Relaxed structures: Pnnm Pd2B(010) on P63mc BeO(11-20)

4 cells of Pd2B(010) on 3 of BeO(11-20), with [100] along [1-100]; the film is strained by +4.4% and −0.9% in the plane and −1.7% along its normal. The learned potential PET-MAD placed the film on the substrate, for up to three pairs of terminations. DFT then relaxed up to 6 Å on each side of the interface, with the rest of the substrate held and the rest of the film rigid, and the same atoms of each slab alone.

The interface (20 B, 72 Be, 72 O and 40 Pd atoms), relaxed in r2SCAN+rVV10:
204
Lattice="0 4.657 0 -13.0987 0 0 0 0 40.96" pbc="T T F"
O -10.342 0.756 6.531
O -5.976 0.756 6.531
O -1.61 0.756 6.531
O -12.526 3.904 6.531
O -8.159 3.904 6.531
O -3.793 3.904 6.531
Be -8.84 0.61 6.712
Be -4.474 0.61 6.712
Be -0.107 0.61 6.712
Be -11.024 4.052 6.712
Be -6.658 4.052 6.712
Be -2.291 4.052 6.712
O -12.561 1.551 7.827
Be -10.913 1.57 7.795
O -8.194 1.551 7.827
Be -6.546 1.57 7.795
O -3.828 1.551 7.827
Be -2.18 1.57 7.795
Be -13.096 3.09 7.795
O -10.378 3.108 7.826
Be -8.73 3.09 7.795
O -6.012 3.108 7.826
Be -4.364 3.09 7.795
O -1.646 3.108 7.826
O -10.383 0.781 9.184
Be -8.737 0.772 9.2
O -6.017 0.781 9.184
Be -4.371 0.772 9.2
O -1.651 0.781 9.184
Be -0.004 0.772 9.2
O -12.566 3.877 9.184
Be -10.92 3.886 9.2
O -8.2 3.877 9.184
Be -6.554 3.886 9.2
O -3.833 3.877 9.184
Be -2.188 3.886 9.2
O -12.566 1.552 10.522
Be -10.916 1.552 10.522
O -8.2 1.552 10.522
Be -6.549 1.552 10.522
O -3.833 1.552 10.522
Be -2.183 1.552 10.522
O -10.383 3.105 10.522
Be -8.733 3.105 10.522
O -6.016 3.105 10.522
Be -4.366 3.105 10.522
O -1.65 3.105 10.522
Be 0 3.105 10.522
O -10.383 0.776 11.866
Be -8.733 0.776 11.866
O -6.016 0.776 11.866
Be -4.366 0.776 11.866
O -1.65 0.776 11.866
Be 0 0.776 11.866
O -12.566 3.881 11.866
Be -10.916 3.881 11.866
O -8.2 3.881 11.866
Be -6.549 3.881 11.866
O -3.833 3.881 11.866
Be -2.183 3.881 11.866
O -12.566 1.552 13.211
Be -10.916 1.552 13.211
O -8.2 1.552 13.211
Be -6.549 1.552 13.211
O -3.833 1.552 13.211
Be -2.183 1.552 13.211
O -10.383 3.105 13.211
Be -8.733 3.105 13.211
O -6.016 3.105 13.211
Be -4.366 3.105 13.211
O -1.65 3.105 13.211
Be 0 3.105 13.211
O -10.383 0.776 14.555
Be -8.733 0.776 14.555
O -6.016 0.776 14.555
Be -4.366 0.776 14.555
O -1.65 0.776 14.555
Be 0 0.776 14.555
O -12.566 3.881 14.555
Be -10.916 3.881 14.555
O -8.2 3.881 14.555
Be -6.549 3.881 14.555
O -3.833 3.881 14.555
Be -2.183 3.881 14.555
O -12.566 1.552 15.899
Be -10.916 1.552 15.899
O -8.2 1.552 15.899
Be -6.549 1.552 15.899
O -3.833 1.552 15.899
Be -2.183 1.552 15.899
O -10.383 3.105 15.899
Be -8.733 3.105 15.899
O -6.016 3.105 15.899
Be -4.366 3.105 15.899
O -1.65 3.105 15.899
Be 0 3.105 15.899
O -10.38 0.771 17.237
Be -8.731 0.773 17.244
O -6.015 0.773 17.243
Be -4.365 0.773 17.247
O -1.649 0.773 17.242
Be 0 0.773 17.246
O -12.566 3.879 17.247
Be -10.917 3.877 17.238
O -8.198 3.879 17.247
Be -6.55 3.878 17.241
O -3.833 3.878 17.247
Be -2.184 3.878 17.242
O -12.566 1.542 18.595
Be -10.915 1.549 18.561
O -8.198 1.545 18.594
O -3.834 1.541 18.595
Be -6.548 1.551 18.571
Be -2.184 1.551 18.57
O -10.384 3.099 18.565
Be -8.737 3.099 18.584
O -6.016 3.103 18.574
Be -4.368 3.097 18.583
O -1.652 3.103 18.575
Be -0.005 3.097 18.584
O -10.375 0.754 19.925
O -6.016 0.762 19.947
O -1.644 0.766 19.941
Be -10.911 3.873 19.95
Be -8.732 0.756 19.962
Be -4.363 0.75 19.981
Be 0.001 0.751 19.97
O -12.561 3.87 19.959
O -8.192 3.874 19.956
Be -6.547 3.878 19.958
O -3.827 3.868 19.961
Be -2.176 3.881 19.962
Be -10.99 1.679 21.057
Be -6.644 1.679 21.097
Be -2.275 1.69 21.085
Be -4.451 2.965 21.145
O -10.344 3.044 21.171
Be -8.817 3.011 21.183
Be -0.072 2.992 21.178
O -5.976 3.053 21.194
O -1.605 3.06 21.2
O -12.514 1.561 21.257
O -8.176 1.568 21.263
O -3.799 1.556 21.264
Pd -8.754 0.305 23.128
Pd -12.112 0.305 23.178
Pd -5.491 0.291 23.255
Pd -2.23 0.259 23.283
B -10.421 3.892 23.82
B -3.87 3.745 23.912
B -7.155 3.838 23.867
B -0.586 3.788 23.908
Pd -12.023 2.743 24.671
Pd -5.531 2.686 24.678
Pd -2.222 2.655 24.688
Pd -8.799 2.764 24.66
Pd -10.413 0.418 25.571
Pd -7.147 0.393 25.602
Pd -3.873 0.361 25.608
Pd -0.591 0.377 25.62
B -12.044 1.512 26.395
B -8.786 1.523 26.386
B -5.513 1.499 26.414
B -2.228 1.489 26.428
Pd -10.415 2.649 27.171
Pd -7.15 2.64 27.176
Pd -3.871 2.618 27.188
Pd -0.585 2.631 27.183
Pd -12.052 0.298 28.106
Pd -8.781 0.298 28.099
Pd -5.505 0.3 28.126
Pd -2.232 0.299 28.134
B -10.417 3.835 28.901
B -7.142 3.835 28.901
B -3.867 3.835 28.901
B -0.593 3.835 28.901
Pd -12.054 2.704 29.69
Pd -8.779 2.704 29.69
Pd -5.505 2.704 29.69
Pd -2.23 2.704 29.69
Pd -10.419 0.379 30.624
Pd -7.145 0.379 30.624
Pd -3.87 0.379 30.624
Pd -0.595 0.379 30.624
B -12.058 1.499 31.42
B -8.783 1.499 31.42
B -5.509 1.499 31.42
B -2.234 1.499 31.42
Pd -10.418 2.648 32.166
Pd -7.144 2.648 32.166
Pd -3.869 2.648 32.166
Pd -0.594 2.648 32.166
Pd -12.055 0.33 33.171
Pd -8.781 0.33 33.171
Pd -5.506 0.33 33.171
Pd -2.231 0.33 33.171
B -10.418 3.84 33.94
B -7.144 3.84 33.94
B -3.869 3.84 33.94
B -0.595 3.84 33.94
Pd -12.057 2.709 34.55
Pd -8.782 2.709 34.55
Pd -5.507 2.709 34.55
Pd -2.233 2.709 34.55

The strained slab of Pnnm Pd2B(010) alone (20 B and 40 Pd atoms), relaxed in r2SCAN+rVV10:
60
Lattice="0 4.657 0 -13.0987 0 0 0 0 25.6" pbc="T T F"
Pd -12.044 0.232 7.196
Pd -8.77 0.232 7.196
Pd -5.495 0.232 7.196
Pd -2.22 0.232 7.196
B -10.407 3.726 7.757
B -7.132 3.726 7.757
B -3.857 3.726 7.757
B -0.583 3.726 7.757
Pd -12.044 2.603 8.551
Pd -8.77 2.603 8.551
Pd -5.495 2.603 8.551
Pd -2.22 2.603 8.551
Pd -10.407 0.274 9.524
Pd -7.132 0.274 9.524
Pd -3.858 0.274 9.524
Pd -0.583 0.274 9.524
B -12.044 1.415 10.297
B -8.77 1.415 10.297
B -5.495 1.415 10.296
B -2.22 1.415 10.297
Pd -10.407 2.538 11.071
Pd -7.132 2.538 11.072
Pd -3.858 2.538 11.072
Pd -0.583 2.538 11.072
Pd -12.044 0.204 12.009
Pd -8.77 0.204 12.009
Pd -5.495 0.204 12.009
Pd -2.22 0.204 12.009
B -10.407 3.745 12.792
B -7.132 3.745 12.792
B -3.857 3.745 12.792
B -0.583 3.745 12.792
Pd -12.044 2.613 13.581
Pd -8.77 2.613 13.581
Pd -5.495 2.613 13.581
Pd -2.22 2.613 13.581
Pd -10.409 0.288 14.515
Pd -7.135 0.288 14.515
Pd -3.86 0.288 14.515
Pd -0.585 0.288 14.515
B -12.048 1.409 15.311
B -8.773 1.409 15.311
B -5.499 1.409 15.311
B -2.224 1.409 15.311
Pd -10.408 2.557 16.058
Pd -7.134 2.557 16.058
Pd -3.859 2.557 16.058
Pd -0.584 2.557 16.058
Pd -12.045 0.239 17.062
Pd -8.771 0.239 17.062
Pd -5.496 0.239 17.062
Pd -2.221 0.239 17.062
B -10.409 3.749 17.832
B -7.134 3.749 17.832
B -3.859 3.749 17.832
B -0.585 3.749 17.832
Pd -12.047 2.618 18.441
Pd -8.772 2.618 18.441
Pd -5.497 2.618 18.441
Pd -2.223 2.618 18.441
